Relaxed structures: LuBiO4

In LuBiO4, every Bi atom was replaced by As or Sb. Each began in the structure of LuBiO4, and the atoms and the lattice relaxed within its symmetry.

LuBiO4 (P21/c), relaxed in HSE06:
{"group": "P2_1/c", "cell": {"a": 7.704, "b": 5.377, "c": 7.662, "beta": 97.19}, "sites": [["Bi", "4e", 0.3366, 0.7343, 0.1802], ["Lu", "4e", 0.1416, 0.2322, 0.3768], ["O", "4e", 0.1044, 0.5264, 0.1749], ["O", "4e", 0.1753, 0.0267, 0.1096], ["O", "4e", 0.3252, 0.5932, 0.9278], ["O", "4e", 0.4212, 0.0951, 0.8167]]}

LuBiO4 (P21/c), relaxed in PBEsol:
{"group": "P2_1/c", "cell": {"a": 7.623, "b": 5.357, "c": 7.634, "beta": 95.55}, "sites": [["Bi", "4e", 0.3397, 0.728, 0.1736], ["Lu", "4e", 0.1313, 0.2338, 0.382], ["O", "4e", 0.1041, 0.5052, 0.1656], ["O", "4e", 0.1588, 0.0076, 0.1072], ["O", "4e", 0.3291, 0.5794, 0.9193], ["O", "4e", 0.4126, 0.0974, 0.8267]]}

LuBiO4 (P21/c), relaxed in r2SCAN:
{"group": "P2_1/c", "cell": {"a": 7.674, "b": 5.371, "c": 7.654, "beta": 96.27}, "sites": [["Bi", "4e", 0.3381, 0.7309, 0.1767], ["Lu", "4e", 0.1362, 0.2328, 0.3795], ["O", "4e", 0.1037, 0.5151, 0.1701], ["O", "4e", 0.1669, 0.0175, 0.108], ["O", "4e", 0.3271, 0.5855, 0.9234], ["O", "4e", 0.4164, 0.0971, 0.8222]]}

LuBiO4 (P21/c), relaxed in r2SCAN+D3(BJ):
{"group": "P2_1/c", "cell": {"a": 7.626, "b": 5.352, "c": 7.62, "beta": 95.87}, "sites": [["Bi", "4e", 0.3389, 0.7286, 0.1758], ["Lu", "4e", 0.1338, 0.2327, 0.3818], ["O", "4e", 0.1043, 0.5091, 0.1673], ["O", "4e", 0.1631, 0.0109, 0.1077], ["O", "4e", 0.3292, 0.5838, 0.9219], ["O", "4e", 0.4153, 0.0975, 0.8247]]}

LuAsO4 (P21/c), relaxed in HSE06:
{"group": "P2_1/c", "cell": {"a": 7.204, "b": 5.125, "c": 7.11, "beta": 100.66}, "sites": [["As", "4e", 0.3364, 0.7367, 0.1971], ["Lu", "4e", 0.1589, 0.2194, 0.3968], ["O", "4e", 0.1227, 0.535, 0.1787], ["O", "4e", 0.1866, 0.004, 0.1278], ["O", "4e", 0.334, 0.6419, 0.9473], ["O", "4e", 0.4427, 0.088, 0.7948]]}

LuAsO4 (P21/c), relaxed in PBEsol:
{"group": "P2_1/c", "cell": {"a": 7.197, "b": 5.129, "c": 7.117, "beta": 100.2}, "sites": [["As", "4e", 0.3363, 0.7355, 0.1955], ["Lu", "4e", 0.1561, 0.2203, 0.3959], ["O", "4e", 0.1201, 0.531, 0.1782], ["O", "4e", 0.1839, 0.0036, 0.1256], ["O", "4e", 0.3331, 0.6345, 0.9452], ["O", "4e", 0.4391, 0.0928, 0.7992]]}

LuAsO4 (P21/c), relaxed in r2SCAN:
{"group": "P2_1/c", "cell": {"a": 7.199, "b": 5.13, "c": 7.113, "beta": 100.4}, "sites": [["As", "4e", 0.3363, 0.7363, 0.196], ["Lu", "4e", 0.1576, 0.22, 0.3963], ["O", "4e", 0.1211, 0.5335, 0.1789], ["O", "4e", 0.1857, 0.0037, 0.1262], ["O", "4e", 0.3337, 0.638, 0.9464], ["O", "4e", 0.441, 0.0908, 0.7973]]}

LuAsO4 (P21/c), relaxed in r2SCAN+D3(BJ):
{"group": "P2_1/c", "cell": {"a": 7.173, "b": 5.119, "c": 7.092, "beta": 100.36}, "sites": [["As", "4e", 0.3363, 0.7359, 0.1962], ["Lu", "4e", 0.1575, 0.2201, 0.3967], ["O", "4e", 0.1209, 0.5328, 0.1787], ["O", "4e", 0.185, 0.003, 0.1261], ["O", "4e", 0.3343, 0.6378, 0.9463], ["O", "4e", 0.4408, 0.0911, 0.7978]]}

LuSbO4 (P21/c), relaxed in HSE06:
{"group": "P2_1/c", "cell": {"a": 7.553, "b": 5.274, "c": 7.421, "beta": 98.82}, "sites": [["Lu", "4e", 0.1473, 0.2255, 0.3838], ["O", "4e", 0.1113, 0.5314, 0.1777], ["O", "4e", 0.1836, 0.0207, 0.1167], ["O", "4e", 0.3281, 0.6158, 0.9385], ["O", "4e", 0.4327, 0.0919, 0.8069], ["Sb", "4e", 0.3363, 0.7339, 0.192]]}

LuSbO4 (P21/c), relaxed in PBEsol:
{"group": "P2_1/c", "cell": {"a": 7.524, "b": 5.264, "c": 7.418, "beta": 98.2}, "sites": [["Lu", "4e", 0.1443, 0.2262, 0.3846], ["O", "4e", 0.1096, 0.5247, 0.1753], ["O", "4e", 0.1788, 0.0178, 0.1151], ["O", "4e", 0.3288, 0.6079, 0.9357], ["O", "4e", 0.4283, 0.0964, 0.8118], ["Sb", "4e", 0.3367, 0.7318, 0.1897]]}

LuSbO4 (P21/c), relaxed in r2SCAN:
{"group": "P2_1/c", "cell": {"a": 7.541, "b": 5.27, "c": 7.417, "beta": 98.52}, "sites": [["Lu", "4e", 0.1459, 0.2258, 0.3842], ["O", "4e", 0.1103, 0.5286, 0.1769], ["O", "4e", 0.1819, 0.0192, 0.1155], ["O", "4e", 0.3286, 0.6125, 0.9374], ["O", "4e", 0.4309, 0.0941, 0.8092], ["Sb", "4e", 0.3364, 0.7327, 0.1912]]}

LuSbO4 (P21/c), relaxed in r2SCAN+D3(BJ):
{"group": "P2_1/c", "cell": {"a": 7.508, "b": 5.255, "c": 7.392, "beta": 98.36}, "sites": [["Lu", "4e", 0.1451, 0.2256, 0.3853], ["O", "4e", 0.1103, 0.5261, 0.1758], ["O", "4e", 0.1802, 0.017, 0.1154], ["O", "4e", 0.3296, 0.6117, 0.937], ["O", "4e", 0.4303, 0.0951, 0.8104], ["Sb", "4e", 0.3366, 0.7317, 0.191]]}

LuSbO4 (P21/c), held on the lattice of LuBiO4, relaxed in HSE06:
{"group": "P2_1/c", "cell": {"a": 7.709, "b": 5.379, "c": 7.665, "beta": 97.29}, "sites": [["Lu", "4e", 0.1544, 0.2328, 0.374], ["O", "4e", 0.1107, 0.5531, 0.1886], ["O", "4e", 0.1975, 0.0365, 0.1175], ["O", "4e", 0.3221, 0.6188, 0.9388], ["O", "4e", 0.4332, 0.0847, 0.8009], ["Sb", "4e", 0.3355, 0.7409, 0.19]]}

LuSbO4 (P21/c), held on the lattice of LuBiO4, relaxed in PBEsol:
{"group": "P2_1/c", "cell": {"a": 7.623, "b": 5.357, "c": 7.634, "beta": 95.55}, "sites": [["Lu", "4e", 0.1501, 0.2317, 0.3777], ["O", "4e", 0.109, 0.5421, 0.1852], ["O", "4e", 0.1921, 0.0323, 0.1165], ["O", "4e", 0.3232, 0.6109, 0.9345], ["O", "4e", 0.4272, 0.0911, 0.8072], ["Sb", "4e", 0.3362, 0.7374, 0.1867]]}

LuSbO4 (P21/c), held on the lattice of LuBiO4, relaxed in r2SCAN:
{"group": "P2_1/c", "cell": {"a": 7.673, "b": 5.372, "c": 7.655, "beta": 96.26}, "sites": [["Lu", "4e", 0.1522, 0.2323, 0.376], ["O", "4e", 0.1098, 0.5484, 0.1875], ["O", "4e", 0.1956, 0.0346, 0.1168], ["O", "4e", 0.3227, 0.6152, 0.9368], ["O", "4e", 0.4305, 0.0878, 0.804], ["Sb", "4e", 0.3359, 0.7392, 0.1885]]}

LuSbO4 (P21/c), held on the lattice of LuBiO4, relaxed in r2SCAN+D3(BJ):
{"group": "P2_1/c", "cell": {"a": 7.626, "b": 5.352, "c": 7.62, "beta": 95.86}, "sites": [["Lu", "4e", 0.1508, 0.231, 0.3783], ["O", "4e", 0.1099, 0.5436, 0.1854], ["O", "4e", 0.1934, 0.0314, 0.117], ["O", "4e", 0.324, 0.6147, 0.936], ["O", "4e", 0.4296, 0.0895, 0.8056], ["Sb", "4e", 0.3363, 0.7375, 0.1881]]}
